Relaxed structures: In0.5625Ga0.4375As0.8125P0.1875/InP on InP(110)

Each layer is strained to the substrate's lattice, and an alloy is one quasirandom cell.

Bulk In0.5625Ga0.4375As0.8125P0.1875, strained in its (110) plane (13 As, 7 Ga, 9 In and 3 P atoms), relaxed in r2SCAN+rVV10:
32
Lattice="8.3226 0 0 0 11.77 0 0 0 8.2552" pbc="T T T"
In 0.057 0.004 0.947
As 2.17 4.413 0.914
As 6.261 10.219 0.915
As 6.146 4.531 1.016
Ga 4.118 5.913 0.984
In 0.033 5.969 0.951
As 2.081 10.105 1.025
In 4.125 11.707 0.99
As 0.008 1.492 3.094
In 6.189 2.975 3.115
As 4.044 7.236 3.105
As 0.105 7.426 3.116
Ga 2.122 8.786 3.114
In 6.192 8.795 3.122
As 4.151 1.336 3.203
In 2.132 3.008 3.157
As 6.155 4.563 5.175
In 0.077 5.929 5.238
Ga 4.08 5.884 5.211
As 2.167 10.187 5.173
Ga 4.122 11.691 5.212
In 0.04 11.761 5.23
P 2.167 4.443 5.282
As 6.156 10.304 5.279
As 4.048 1.462 7.123
P 0.127 1.609 7.207
In 6.239 2.931 7.202
Ga 2.098 2.974 7.16
As 4.148 7.358 7.217
P 0.001 7.539 7.198
Ga 2.074 8.766 7.211
Ga 6.241 8.772 7.199

A superlattice of the two layers (26 As, 14 Ga, 50 In and 38 P atoms), relaxed in r2SCAN:
128
Lattice="8.3226 0 0 0 11.77 0 0 0 33.1557" pbc="T T T"
In 0.029 0.025 1.011
In 4.143 0.02 1.01
As 2.183 4.473 1.024
As 6.132 4.519 0.997
In 0.017 5.948 0.992
Ga 4.133 5.952 1.014
As 6.243 10.272 1.016
As 2.091 10.197 1.123
As 0.009 1.554 3.13
In 6.18 3.017 3.139
As 4.052 7.273 3.139
As 0.105 7.469 3.123
As 4.149 1.383 3.247
In 2.14 3.052 3.235
Ga 2.132 8.831 3.166
In 6.188 8.829 3.191
As 6.156 4.607 5.201
Ga 4.081 5.926 5.249
As 2.165 10.226 5.224
In 0.041 0.035 5.255
P 2.163 4.496 5.346
In 0.073 5.981 5.261
As 6.159 10.348 5.336
Ga 4.123 11.731 5.253
As 4.047 1.508 7.162
P 0.125 1.648 7.24
Ga 2.091 3.016 7.212
In 6.241 2.975 7.234
As 4.151 7.405 7.249
P 0.001 7.576 7.24
Ga 2.071 8.806 7.256
Ga 6.247 8.819 7.255
In 0.056 0.052 9.244
As 2.17 4.456 9.22
As 6.26 10.264 9.228
As 6.141 4.571 9.309
In 0.03 6.005 9.255
Ga 4.117 5.957 9.264
As 2.081 10.153 9.318
In 4.128 11.756 9.289
As 0.003 1.554 11.382
In 6.182 3.033 11.425
As 4.044 7.277 11.376
As 0.106 7.464 11.422
Ga 2.122 8.829 11.4
In 6.192 8.834 11.431
As 4.149 1.386 11.503
In 2.13 3.06 11.468
As 2.16 10.236 13.447
In 0.041 0.038 13.5
As 6.15 4.609 13.502
Ga 4.073 5.938 13.482
Ga 4.12 11.742 13.513
P 2.161 4.486 13.604
In 0.072 5.984 13.558
As 6.162 10.353 13.583
As 4.049 1.5 15.434
As 4.151 7.462 15.43
P 0.123 1.61 15.503
In 6.256 2.949 15.515
Ga 2.075 3.004 15.487
P 0.003 7.569 15.55
Ga 2.059 8.844 15.5
Ga 6.259 8.849 15.526
P 2.072 4.355 17.438
P 2.073 10.202 17.445
P 6.258 10.238 17.446
In 4.147 5.848 17.518
In 0.019 5.901 17.514
In 0.027 11.742 17.484
In 4.146 11.684 17.52
P 6.257 4.425 17.574
In 2.077 2.895 19.546
P 0.002 1.411 19.59
P 4.164 1.419 19.58
In 6.25 2.897 19.608
P 0.007 7.316 19.622
P 4.16 7.321 19.599
In 2.078 8.786 19.576
In 6.25 8.791 19.562
P 2.085 4.36 21.64
P 6.241 4.366 21.687
In 0.003 5.831 21.683
In 4.162 5.843 21.677
P 2.085 10.258 21.66
P 6.241 10.254 21.653
In 0.002 11.724 21.677
In 4.163 11.732 21.671
In 2.083 2.9 23.734
In 2.083 8.784 23.744
In 6.241 8.781 23.736
P 0.002 1.428 23.756
P 4.162 1.427 23.753
In 6.241 2.897 23.762
P 0.002 7.313 23.751
P 4.161 7.308 23.764
P 2.081 4.37 25.819
P 6.243 4.375 25.836
In 0.002 5.845 25.829
P 2.082 10.249 25.833
P 6.242 10.253 25.818
In 0.002 11.722 25.834
In 4.16 11.722 25.828
In 4.16 5.846 25.857
P 0.001 1.416 27.92
P 4.16 1.421 27.908
In 2.081 2.892 27.896
In 6.242 2.889 27.901
P 0 7.321 27.902
P 4.161 7.315 27.95
In 2.082 8.79 27.925
In 6.241 8.788 27.902
P 2.082 4.375 29.967
P 6.241 4.369 29.968
In 4.162 5.836 30.036
In 8.321 5.832 29.965
P 2.085 10.254 30.019
P 6.235 10.252 29.989
In 4.161 11.726 29.993
In 8.32 11.725 30.014
In 2.095 2.92 32.05
P 8.321 7.323 32.019
In 6.222 8.749 32.047
P 4.158 1.442 32.062
P 0.002 1.468 32.074
In 6.226 2.927 32.059
In 2.094 8.751 32.081
P 4.157 7.253 32.177
